Relaxed surfaces of GeLi2As2 (Fdd2)

Miller indices refer to the conventional cell with roughly a = 8.7 Å, b = 9.7 Å, c = 9.6 Å. A slab's termination, or an adsorbate's site, needn't be the most stable one. Unless it was free, the lattice is the bulk crystal's, which may come from another functional.

A (010) slab (12 As, 6 Ge and 12 Li atoms), relaxed in r2SCAN+rVV10:
30
Lattice="6.4339 0 0 -0.5207 6.4127 0 0 0 28.2147" pbc="T T F"
Li 0.686 6.004 7.233
As 2.023 3.85 7.345
As 5.726 0.88 8.307
Ge 0.252 3.084 8.544
Li 3.5 2.282 8.821
Li 3.139 5.394 9.157
As 5.323 4.064 10.23
Ge 6.419 0.001 10.479
As 2.317 0.664 10.683
Li 0.743 2.696 11.558
Li 3.958 2.708 11.918
As 5.517 0.705 12.622
Ge 2.686 6.403 12.857
As 2.198 4.051 13.195
Li -0.065 5.251 13.717
Li 0.196 2.045 14.498
As 2.458 0.844 15.02
Ge 2.946 3.197 15.358
As 5.256 3.911 15.593
Li 3.698 5.914 16.297
Li 0.482 5.902 16.656
As 2.057 3.87 17.531
Ge 6.159 3.207 17.736
As 5.584 0.858 17.985
Li 3.399 2.188 19.057
Li 3.24 5.488 19.394
Ge -0.008 6.29 19.671
As 5.465 4.086 19.908
As 2.284 0.643 20.869
Li 0.947 2.797 20.982

A (100) slab (12 As, 6 Ge and 12 Li atoms), relaxed in r2SCAN+rVV10:
30
Lattice="6.8009 0 0 -0.2217 6.7973 0 0 0 25.7785" pbc="T T F"
As 0.431 4.411 6.757
Li 2.716 5.523 6.799
As 4.556 0.617 7.477
Li 5.337 3.081 7.821
Ge 6.444 6.246 7.852
Li 1.675 3.331 8.83
As 1.105 0.718 9.482
Ge 3.479 0.034 9.583
As 3.957 4.481 9.618
Li 6.17 5.456 10.618
Li 6.612 1.914 11.401
As 4.173 1.087 11.676
Ge 3.417 3.416 11.728
As 1.091 4.126 11.984
Li 1.686 6.654 12.105
Li 5.086 6.654 13.674
As 4.491 4.126 13.795
As 0.773 1.087 14.102
Ge 0.017 3.416 14.05
Li 3.211 1.914 14.377
Li 2.77 5.456 15.16
Ge 0.079 0.034 16.195
As 0.556 4.481 16.161
As 4.505 0.718 16.296
Li 5.075 3.331 16.949
Ge 3.044 6.246 17.926
Li 1.936 3.081 17.958
As 1.156 0.617 18.301
As 3.831 4.411 19.021
Li 6.117 5.523 18.979

A (111) slab (12 As, 6 Ge and 12 Li atoms), relaxed in r2SCAN+rVV10 with the first 12 atoms held:
30
Lattice="6.4339 0 0 -2.9566 5.8447 0 0 0 29.2179" pbc="T T F"
As 3.177 1.067 11.465
Li 2.152 4.884 12.392
As -0.04 3.591 13.121
Li 1.339 1.411 13.231
Li 4.556 1.834 13.508
As 3.324 5.547 14.594
Ge -0.798 4.929 15.011
Li 1.891 3.548 15.35
As 3.064 1.264 15.619
Ge 5.376 1.127 16.351
As -0.3 3.394 16.826
Li 1.631 1.366 17.753
Li -0.783 2.381 7.242
As 3.408 1.451 7.466
Li 1.771 5.076 8.067
Li -1.061 5.511 8.388
As 0.45 3.206 9.25
Ge 2.803 2.513 9.528
Li 5.372 1.229 10.021
As 3.606 4.743 10.194
Ge -0.522 4.643 10.997
As 3.023 5.816 18.398
Li 4.334 3.616 18.703
Li 0.68 4.763 18.738
As 3.037 1.641 20.005
Ge 5.419 1.247 20.383
As -0.19 3.476 20.928
Ge 2.146 3.586 21.008
Li -1.025 5.754 21.682
As 2.903 5.529 22.182

A (110) slab (32 As, 16 Ge and 32 Li atoms), relaxed in r2SCAN+rVV10 with the first 28 atoms held:
80
Lattice="9.4599 0 0 0 13.0999 0 0 0 27.0757" pbc="T T F"
As 1.256 0.424 11.344
As 1.256 6.974 11.344
As 3.621 3.843 11.506
As 3.621 10.393 11.506
Li 1.116 2.991 11.574
Li 1.116 9.541 11.574
Li 8.211 0.259 12.182
Li 8.211 6.809 12.182
Ge 4.753 2.162 12.86
Ge 2.388 5.437 12.86
Ge 4.753 8.712 12.86
Ge 2.388 11.987 12.86
Li 8.211 4.066 13.538
Li 8.211 10.616 13.538
Li 1.116 1.334 14.146
Li 1.116 7.884 14.146
As 3.621 0.482 14.215
As 3.621 7.032 14.215
As 1.256 3.901 14.376
As 1.256 10.451 14.376
As 5.986 3.328 14.598
As 5.986 9.878 14.598
As 8.351 0.197 14.759
Li 5.846 5.895 14.828
As 8.351 6.747 14.759
Li 5.846 12.445 14.828
Li 3.481 3.163 15.436
Li 3.481 9.713 15.436
Li 3.7 5.772 6.996
Li 8.542 9.973 7.177
As 4.078 8.157 7.649
Li 0.693 2.199 7.693
As 5.862 9.778 7.843
As 1.315 11.195 7.905
As 1.73 4.54 7.988
Li 1.472 8.567 8.038
As 8.191 0.722 8.171
As 5.503 3.91 8.206
Li 6.101 6.588 8.173
As 8.536 7.348 8.273
Li 3.534 10.392 8.847
Li 6.559 12.037 9.045
As 3.431 3.105 9.067
Ge 7.074 2.441 9.529
Ge 0.197 5.623 9.615
Ge 0.056 12.258 9.587
Ge 7.184 8.877 9.715
Li 3.459 0.583 9.998
Li 3.618 7.461 10.117
Li 5.864 4.923 10.722
As 8.34 4.028 10.933
As 8.201 10.701 11.012
As 5.9 0.971 11.098
As 5.993 7.422 11.257
Li 5.86 11.551 11.775
Ge 7.108 1.767 16.116
Ge 0.066 5.107 16.109
Ge 7.143 8.352 16.116
Ge 0.019 11.591 16.102
Li 3.499 0.525 16.777
Li 3.463 7.03 16.78
Li 5.78 4.363 17.111
Li 5.877 10.707 17.282
As 8.349 3.395 17.497
As 8.402 9.902 17.532
As 5.979 0.183 17.673
As 5.91 6.882 17.668
Li 1.24 2.396 17.837
As 1.148 12.91 17.807
As 1.259 6.182 17.945
Li 1.18 8.756 17.934
As 3.597 9.721 18.011
As 3.769 3.008 18.083
Li 8.131 5.889 18.552
Li 8.151 12.243 18.634
Li 6.421 2.472 18.954
Ge 2.891 11.843 19.034
Ge 3.085 5.142 19.138
Ge 4.429 0.94 19.546
Ge 4.647 8.007 19.471

A (110) slab (32 As, 16 Ge and 32 Li atoms), relaxed in r2SCAN+rVV10 with the first 28 atoms held:
80
Lattice="9.4599 0 0 0 13.0999 0 0 0 27.0757" pbc="T T F"
As 1.256 0.424 11.344
As 1.256 6.974 11.344
As 3.621 3.843 11.506
As 3.621 10.393 11.506
Li 1.116 2.991 11.574
Li 1.116 9.541 11.574
Li 8.211 0.259 12.182
Li 8.211 6.809 12.182
Ge 4.753 2.162 12.86
Ge 2.388 5.437 12.86
Ge 4.753 8.712 12.86
Ge 2.388 11.987 12.86
Li 8.211 4.066 13.538
Li 8.211 10.616 13.538
Li 1.116 1.334 14.146
Li 1.116 7.884 14.146
As 3.621 0.482 14.215
As 3.621 7.032 14.215
As 1.256 3.901 14.376
As 1.256 10.451 14.376
As 5.986 3.328 14.598
As 5.986 9.878 14.598
As 8.351 0.197 14.759
Li 5.846 5.895 14.828
As 8.351 6.747 14.759
Li 5.846 12.445 14.828
Li 3.481 3.163 15.436
Li 3.481 9.713 15.436
Li 3.712 5.765 7.017
Li 8.533 9.996 7.172
As 4.077 8.166 7.644
Li 0.692 2.2 7.689
As 5.856 9.783 7.849
As 1.311 11.195 7.902
As 1.726 4.54 7.985
Li 1.469 8.565 8.018
As 8.184 0.726 8.166
As 5.507 3.919 8.212
Li 6.095 6.595 8.205
As 8.537 7.348 8.268
Li 3.523 10.401 8.852
As 3.431 3.112 9.069
Li 6.554 12.048 9.061
Ge 7.073 2.444 9.529
Ge 0.196 5.624 9.614
Ge 0.053 12.265 9.584
Ge 7.191 8.874 9.713
Li 3.462 0.596 10.006
Li 3.613 7.478 10.124
Li 5.866 4.921 10.732
As 8.342 4.027 10.931
As 8.2 10.703 11.007
As 5.901 0.972 11.096
As 5.994 7.422 11.253
Li 5.859 11.55 11.789
Ge 7.104 1.763 16.116
Ge 0.064 5.105 16.11
Ge 7.137 8.347 16.117
Ge 0.02 11.592 16.106
Li 3.476 0.477 16.791
Li 3.466 7.069 16.789
Li 5.771 4.364 17.116
Li 5.876 10.71 17.288
As 8.341 3.395 17.494
As 8.397 9.899 17.528
As 5.97 0.185 17.665
As 5.91 6.887 17.683
Li 1.222 2.377 17.839
As 1.135 12.898 17.826
As 1.265 6.18 17.943
Li 1.176 8.76 17.956
As 3.59 9.738 18
As 3.75 3.001 18.075
Li 8.134 5.894 18.555
Li 8.144 12.25 18.631
Li 6.416 2.469 18.961
Ge 3.094 5.136 19.123
Ge 2.841 11.816 19.119
Ge 4.421 0.944 19.532
Ge 4.654 8.058 19.466
